Relaxed surfaces of Sc2HfS5 (C2/m)

Miller indices refer to the conventional cell with roughly a = 12.1 Å, b = 3.6 Å, c = 8.9 Å, beta = 119.5°. A slab's termination, or an adsorbate's site, needn't be the most stable one. Unless it was free, the lattice is the bulk crystal's, which may come from another functional.

A (100) slab (3 Hf, 15 S and 6 Sc atoms), relaxed in r2SCAN+rVV10:
24
Lattice="3.6472 0 0 0 9.1783 0 0 0 29.4881" pbc="T T F"
S 0 0.787 7.595
S 1.824 3.902 8.453
Sc 1.824 8.726 8.779
Hf 0 2.468 9.449
S 0 7.012 9.426
Sc 1.824 5.49 10.426
S 1.824 1.114 10.63
S 0 4.048 11.48
S 1.824 6.721 12.738
S 0 0.554 13.74
Sc 0 5.253 13.796
S 1.824 3.701 14.744
Hf 1.824 8.29 14.744
Sc 0 2.149 15.692
S 0 6.848 15.748
S 1.824 0.681 16.75
S 0 3.354 18.008
S 1.824 6.288 18.858
Sc 1.824 1.912 19.062
Hf 0 4.934 20.039
S 0 0.39 20.062
Sc 1.824 7.854 20.71
S 1.824 3.5 21.035
S 0 6.615 21.893
